Relaxed structures: Pmc21 AlInN2(110) [wurtzite (10-10)] on Cmcm BaPdS2(010)

1 cell of AlInN2(110) on 1 of BaPdS2(010), with [001] along [001]; the film is strained by +4.4% and +2.1% in the plane and −1.9% along its normal. The learned potential PET-MAD placed the film on the substrate, for up to three pairs of terminations. DFT then relaxed up to 6 Å on each side of the interface, with the rest of the substrate held and the rest of the film rigid, and the same atoms of each slab alone.

The interface (14 Al, 10 Ba, 14 In, 28 N, 10 Pd and 20 S atoms), relaxed in r2SCAN+rVV10:
96
Lattice="5.6048 0 0 0 6.7771 0 0 0 57.6" pbc="T T F"
Ba 1.395 3.394 6.863
S 4.201 1.616 7.196
S 4.202 5.174 7.199
Pd 2.806 0.006 8.25
Pd 5.601 0.007 8.246
S 1.401 1.62 9.317
S 1.4 5.168 9.318
Ba 4.206 3.389 9.894
Ba 1.401 0 12.021
S 4.204 1.78 12.597
S 4.204 4.997 12.597
Pd 0 3.389 13.626
Pd 2.802 3.389 13.626
S 1.401 1.78 14.654
S 1.401 4.997 14.654
Ba 4.204 0 15.23
Ba 1.401 3.389 17.354
S 4.204 1.609 17.931
S 4.204 5.168 17.931
Pd 0 0 18.959
Pd 2.802 0 18.959
S 1.401 1.609 19.987
S 1.401 5.168 19.987
Ba 4.204 3.389 20.564
Ba 1.401 0 22.687
S 4.204 1.78 23.264
S 4.204 4.997 23.264
Pd 0 3.389 24.292
Pd 2.802 3.389 24.292
S 1.401 1.78 25.32
S 1.401 4.997 25.32
Ba 4.204 0 25.897
Ba 1.438 3.424 28.034
S 4.199 1.528 28.581
S 4.208 5.139 28.568
Pd 2.809 6.727 29.664
Pd 5.599 6.726 29.668
S 1.407 1.566 30.621
S 1.405 5.184 30.817
Ba 4.353 3.366 31.157
In 1.751 1.655 33.209
N 3.577 4.801 33.305
Al 1.751 5.044 33.313
N 3.869 1.826 33.351
N 0.775 3.505 33.886
In 4.457 6.643 33.978
N 1.086 6.61 34.136
Al 4.438 3.392 34.223
In 1.699 3.378 35.941
N 3.925 3.466 36.038
N 3.625 6.54 36.033
Al 1.698 6.685 35.981
N 0.827 5.177 36.767
N 1.13 1.514 36.917
In 4.488 1.545 36.886
Al 4.491 5.08 36.886
In 1.703 5.059 38.737
N 3.939 5.132 38.712
Al 1.694 1.598 38.78
N 3.63 1.477 38.87
N 0.826 0.078 39.576
N 1.139 3.204 39.734
In 4.505 3.274 39.706
Al 4.498 6.736 39.666
N 3.939 0.019 41.512
In 1.703 6.724 41.538
Al 1.694 3.262 41.581
N 3.63 3.142 41.671
N 0.826 1.743 42.377
Al 4.498 1.624 42.466
N 1.139 4.868 42.534
In 4.505 4.939 42.507
In 1.703 1.611 44.338
N 3.939 1.684 44.312
Al 1.694 4.927 44.381
N 3.63 4.806 44.471
N 0.826 3.408 45.177
Al 4.498 3.288 45.266
N 1.139 6.533 45.334
In 4.505 6.603 45.307
N 3.916 3.366 47.118
In 1.666 3.302 47.175
Al 1.678 6.586 47.174
N 3.625 6.475 47.276
In 4.51 1.508 48.039
Al 4.499 4.959 48.028
N 0.809 5.103 47.989
N 1.133 1.406 48.084
N 3.854 5.024 49.907
Al 1.621 1.476 50.002
N 3.576 1.37 50.121
In 1.625 5.019 50.056
Al 4.586 6.632 50.499
N 0.738 0.019 50.739
N 1.041 3.1 50.694
In 4.596 3.161 50.703

The strained slab of Pmc21 AlInN2(110) [wurtzite (10-10)] alone (14 Al, 14 In and 28 N atoms), relaxed in r2SCAN+rVV10:
56
Lattice="5.6048 0 0 0 6.7771 0 0 0 30.72" pbc="T T F"
N 3.553 4.851 6.632
In 1.815 1.715 6.675
N 3.865 1.774 6.695
Al 1.801 5.019 6.883
N 0.79 3.502 7.269
In 4.451 6.629 7.32
Al 4.437 3.401 7.375
N 1.071 6.632 7.477
In 1.725 3.37 9.338
N 3.946 3.471 9.3
N 3.62 6.545 9.394
Al 1.706 6.697 9.353
N 0.831 5.18 10.105
In 4.482 1.569 10.201
Al 4.49 5.068 10.204
N 1.127 1.512 10.269
N 3.952 5.123 12.049
Al 1.707 1.589 12.118
In 1.716 5.051 12.075
N 3.643 1.468 12.208
N 0.839 0.07 12.914
In 4.517 3.266 13.044
Al 4.51 6.728 13.003
N 1.151 3.195 13.071
N 3.952 0.011 14.85
Al 1.707 3.254 14.918
In 1.716 6.715 14.875
N 3.643 3.133 15.008
N 0.839 1.735 15.714
Al 4.51 1.615 15.803
In 4.517 4.93 15.844
N 1.151 4.86 15.872
N 3.952 1.675 17.65
In 1.716 1.603 17.676
Al 1.707 4.919 17.719
N 3.643 4.798 17.809
N 0.839 3.399 18.514
Al 4.51 3.28 18.604
In 4.517 6.595 18.645
N 1.151 6.525 18.672
In 1.679 3.294 20.513
N 3.929 3.358 20.455
Al 1.691 6.577 20.511
N 3.638 6.467 20.614
N 0.822 5.095 21.326
N 1.146 1.398 21.421
In 4.523 1.499 21.376
Al 4.512 4.951 21.366
N 3.867 5.015 23.244
Al 1.634 1.468 23.34
In 1.638 5.01 23.394
N 3.589 1.362 23.458
Al 4.599 6.623 23.837
N 1.054 3.092 24.031
In 4.609 3.153 24.04
N 0.75 0.011 24.077
